Relaxed surfaces of KSr3Nb4O12 (Im-3m)

Miller indices refer to the conventional cell with roughly a = 8.1 Å. A slab's termination, or an adsorbate's site, needn't be the most stable one. Unless it was free, the lattice is the bulk crystal's, which may come from another functional.

A (100) slab (3 K, 12 Nb, 36 O and 9 Sr atoms), relaxed in r2SCAN with the first 20 atoms held:
60
Lattice="8.0528 0 0 0 8.0528 0 0 0 25.655" pbc="T T F"
Nb 2.013 2.013 11.835
O 4.026 1.984 11.806
Nb 6.04 2.013 11.835
O 1.984 4.026 11.806
O 6.069 4.026 11.806
Nb 2.013 6.04 11.835
Nb 6.04 6.04 11.835
O 4.026 6.069 11.806
O 2.042 0 11.864
O 6.011 0 11.864
O 0 2.042 11.864
O 0 6.011 11.864
Sr 0 0 13.849
Sr 4.026 0 13.849
O 1.984 1.984 13.849
O 6.069 1.984 13.849
Sr 0 4.026 13.849
K 4.026 4.026 13.849
O 1.984 6.069 13.849
O 6.069 6.069 13.849
O 2.05 0 7.805
O 6.003 0 7.805
O 0 2.05 7.805
O 0 6.003 7.805
Nb 2.002 2.002 7.908
O 4.026 2.02 7.87
Nb 6.051 2.002 7.908
O 2.02 4.026 7.87
O 6.033 4.026 7.87
O 4.026 6.033 7.87
Nb 2.002 6.051 7.908
Nb 6.051 6.051 7.908
Sr 4.026 0 9.725
Sr 0 4.026 9.725
Sr 4.026 4.026 9.717
K 0 0 9.794
O 2.022 2.022 9.812
O 6.03 2.022 9.812
O 2.022 6.03 9.812
O 6.03 6.03 9.812
O 4.026 1.968 15.815
O 1.968 4.026 15.815
O 6.085 4.026 15.815
O 4.026 6.085 15.815
O 2.041 0 15.871
O 6.011 0 15.871
O 0 2.041 15.871
Nb 2.012 2.012 15.884
Nb 6.041 2.012 15.884
O 0 6.011 15.871
Nb 2.012 6.041 15.884
Nb 6.041 6.041 15.884
Sr 4.026 0 17.595
Sr 0 4.026 17.595
Sr 4.026 4.026 17.583
O 2.134 2.134 17.822
O 5.919 2.134 17.822
O 2.134 5.919 17.822
O 5.919 5.919 17.822
K 0 0 17.902

A (411) slab (6 K, 24 Nb, 72 O and 18 Sr atoms), relaxed in r2SCAN with the first 44 atoms held:
120
Lattice="11.3883 0 0 -5.6942 12.0792 0 0 0 27.0031" pbc="T T F"
O -4.25 10.076 11.631
O -1.444 10.095 11.576
O 1.444 10.095 11.576
O 4.25 10.076 11.631
O 0 5.33 12.057
Sr 2.847 5.369 12.071
O 5.694 5.407 12.085
Sr 8.541 5.369 12.071
Nb 0 11.408 12.071
Nb 5.694 11.408 12.071
O 1.444 0.661 12.511
O 9.944 0.661 12.511
O 4.25 0.642 12.566
O 7.138 0.642 12.566
Nb 2.847 2.013 13.02
Nb 8.541 2.013 13.02
O -2.888 8.053 13.02
K 0 8.053 13.02
O 2.888 8.053 13.02
Sr 5.694 8.053 13.02
O -1.444 3.384 13.474
O 1.444 3.384 13.474
O 4.25 3.365 13.529
O 7.138 3.365 13.529
Nb 0 4.697 13.969
Nb 5.694 4.697 13.969
Sr -2.847 10.737 13.969
Sr 2.847 10.737 13.969
O 5.694 10.698 13.956
O 0 10.776 13.983
O 4.25 6.03 14.41
O 7.138 6.03 14.41
O -1.444 6.011 14.464
O 1.444 6.011 14.464
K 0 1.342 14.918
O 2.888 1.342 14.918
Sr 5.694 1.342 14.918
O 8.5 1.342 14.918
Nb -2.847 7.382 14.918
Nb 2.847 7.382 14.918
O -1.444 8.734 15.427
O 1.444 8.734 15.427
O 4.25 8.753 15.372
O 7.138 8.753 15.372
O 5.678 11.543 7.218
O -0.013 11.272 7.48
Nb 0.009 0.819 8.355
Nb 5.703 0.754 8.378
O 5.842 6.837 8.365
O 0.082 6.99 8.434
Sr -2.891 6.834 8.572
Sr 2.756 6.827 8.577
O 7.261 1.826 8.676
O 1.544 1.907 8.678
O 4.175 1.864 8.679
O 9.9 1.951 8.686
K 5.681 9.436 8.929
O 2.673 9.248 9.247
O -2.708 9.25 9.248
Sr -0.011 9.391 9.203
Nb 2.874 3.286 9.287
Nb 8.521 3.284 9.293
O -1.466 4.702 9.624
O 1.446 4.671 9.638
O 4.201 4.729 9.561
O 7.175 4.684 9.612
Nb 5.694 6.046 10.04
O 0.002 0.018 10.123
Nb -0.006 6.028 10.093
O 0.001 12.053 10.146
Sr -2.846 12.073 10.342
Sr 2.843 12.069 10.346
O -1.466 7.29 10.698
O 1.484 7.265 10.738
O 4.243 7.329 10.659
O 7.161 7.308 10.719
O 2.803 2.683 11.097
O 8.602 2.673 11.098
Nb -2.851 8.726 11.102
Nb 2.848 8.725 11.1
Sr 0.001 2.781 11.242
K 5.694 2.752 11.162
Sr 2.853 3.913 15.775
Sr 8.538 3.912 15.776
O 5.691 4.006 15.881
O -0.003 4.082 15.905
Nb 0 10.07 15.946
Nb 5.695 10.078 15.872
O -4.266 11.442 16.231
O 4.266 11.443 16.231
O -1.424 11.43 16.312
O 1.424 11.429 16.311
Sr 0 6.78 16.641
O -2.801 6.666 16.824
O 2.805 6.666 16.824
K 5.695 6.775 16.82
Nb 2.854 0.663 16.931
Nb 8.536 0.663 16.931
O 4.288 2.033 17.318
O 7.1 2.034 17.318
O 1.403 2.054 17.396
O 9.985 2.053 17.395
Nb 0.001 3.44 17.695
Nb 5.695 3.399 17.683
O -0.003 9.313 17.692
Sr -2.899 9.417 17.793
Sr 2.903 9.417 17.792
O 5.692 9.622 17.753
O 4.321 4.743 18.31
O 7.069 4.744 18.303
O -1.323 4.836 18.326
O 1.323 4.839 18.321
Sr 5.694 12.026 18.375
Nb 2.862 5.939 18.602
Nb 8.527 5.939 18.603
O -3.04 11.812 18.563
O 3.038 11.812 18.563
K 0 11.919 18.777
O -2.916 7.527 19.469
O 2.911 7.527 19.469

A (310) slab (4 K, 16 Nb, 48 O and 12 Sr atoms), relaxed in r2SCAN with the first 32 atoms held:
80
Lattice="8.0528 0 0 -4.0264 12.7326 0 0 0 26.3919" pbc="T T F"
O -1.984 9.54 11.009
O 1.984 9.54 11.009
K 0 5.093 11.618
Sr 4.026 5.093 11.618
O 0 11.441 11.581
Nb -2.013 11.459 11.618
Nb 2.013 11.459 11.618
O 4.026 11.478 11.655
O 1.984 0.646 12.227
O 6.069 0.646 12.227
O -2.042 7.03 12.264
O 2.042 7.03 12.264
O 0 2.51 12.91
Nb 2.013 2.547 12.891
Nb 6.04 2.547 12.891
O 4.026 2.583 12.873
Sr 0 8.913 12.891
Sr 4.026 8.913 12.891
O -2.042 10.795 13.519
O 2.042 10.795 13.519
O 2.042 4.447 13.556
O 6.011 4.447 13.556
O 4.026 6.348 14.128
Sr 0 0 14.165
K 4.026 0 14.165
Nb -2.013 6.366 14.165
O 0 6.385 14.201
Nb 2.013 6.366 14.165
O 1.984 1.937 14.81
O 6.069 1.937 14.81
O -1.984 8.285 14.774
O 1.984 8.285 14.774
O 0 0.052 7.835
O 0 12.642 7.832
Nb 2.011 0.148 7.937
Nb 6.041 0.148 7.937
O 2.081 1.975 8.39
O 5.972 1.975 8.39
O 0 3.778 9.046
Nb 2.006 3.833 9.138
O 4.026 3.846 9.14
Nb 6.047 3.833 9.138
K 4.026 10.143 9.06
Sr 0 10.21 9.36
O 2.03 5.735 9.71
O 6.023 5.735 9.71
O -1.999 12.052 9.666
O 1.999 12.052 9.666
O 0 7.719 10.297
Sr 0 1.355 10.395
Sr 4.026 1.371 10.383
Nb -2.016 7.543 10.351
Nb 2.016 7.543 10.351
O 4.026 7.637 10.35
O 2.025 3.129 10.951
O 6.028 3.129 10.951
O 0 10.15 15.309
O 4.026 10.105 15.463
Nb -2.013 10.193 15.498
Nb 2.013 10.193 15.498
Sr 0 3.888 15.736
Sr 4.026 3.874 15.719
O -2.123 12.054 15.922
O 2.123 12.054 15.922
O 1.905 5.871 16.004
O 6.148 5.871 16.004
Sr 0 7.7 16.497
O 0 1.21 16.607
O 4.026 1.166 16.623
Nb 2.025 1.373 16.848
Nb 6.027 1.373 16.848
K 4.026 7.592 16.802
O 2.04 3.144 17.231
O 6.013 3.144 17.231
O -1.796 9.632 17.298
O 1.796 9.632 17.298
Sr 0 11.622 17.825
Sr 4.026 11.694 17.826
O 2.007 0.282 18.375
O 6.045 0.282 18.375

A (211) slab (4 K, 16 Nb, 48 O and 12 Sr atoms), relaxed in r2SCAN with the first 24 atoms held:
80
Lattice="6.9739 0 0 0 11.3883 0 0 0 28.7576" pbc="T T F"
O 2.325 1.444 12.688
O 2.358 4.25 12.735
O 2.358 7.138 12.735
O 2.325 9.944 12.688
O 4.683 0 13.521
Nb 1.162 2.847 13.545
Sr 4.649 2.847 13.545
Nb 1.162 8.541 13.545
Sr 4.649 8.541 13.545
O 4.616 5.694 13.569
O 6.94 1.444 14.355
O 0 4.25 14.403
O 0 7.138 14.403
O 6.94 9.944 14.355
K 2.325 0 15.189
Nb 5.812 0 15.189
O 2.325 2.888 15.189
Sr 2.325 5.694 15.189
Nb 5.812 5.694 15.189
O 2.325 8.5 15.189
O 4.683 1.444 16.023
O 4.649 4.25 15.975
O 4.649 7.138 15.975
O 4.683 9.944 16.023
O 1.94 0.034 7.227
O 2.296 5.708 7.398
K 4.462 11.371 8.144
Sr 4.478 5.714 8.64
Nb 1.131 5.675 8.763
Nb 1.051 11.369 8.752
O 4.363 3.115 8.851
O 4.337 8.331 8.859
O 0.08 4.167 9.225
O 6.9 7.073 9.206
O 0.008 9.854 9.225
O 6.882 1.4 9.279
Nb 5.699 2.843 10.147
Nb 5.696 8.539 10.145
O 2.304 -0.001 10.19
O 2.396 5.713 10.186
Sr 2.346 2.849 10.449
Sr 2.346 8.551 10.454
O 4.654 1.463 11.109
O 4.7 9.967 11.098
O 4.712 4.28 11.163
O 4.682 7.147 11.179
O 0.033 2.77 11.817
O 0.04 8.597 11.807
Nb 3.522 0.003 11.925
Sr 6.915 0.007 12.032
Nb 3.544 5.698 11.97
K 6.957 5.696 11.962
Sr 0.061 2.844 16.713
Sr 0.053 8.524 16.712
Nb 3.449 2.851 16.784
Nb 3.46 8.541 16.788
O 0.023 5.674 16.856
O 6.888 11.341 16.995
O 2.203 1.483 17.627
O 2.258 7.15 17.629
O 2.286 4.253 17.666
O 2.297 9.941 17.722
Sr 4.556 0.012 18.248
K 4.665 5.689 18.431
O 4.642 2.755 18.509
O 4.684 8.653 18.498
Nb 1.234 5.689 18.589
Nb 1.236 11.383 18.64
O 0.008 7.154 19.399
O 0.073 4.206 19.469
O 6.959 1.37 19.554
O 0.161 9.952 19.665
O 2.632 0.23 19.896
Sr 2.449 2.81 20.035
Nb 5.816 2.841 20.004
O 2.433 5.824 20.002
Sr 2.452 8.393 20.038
Nb 5.841 8.567 20.004
O 4.579 2.939 21.308
O 4.593 8.485 21.3
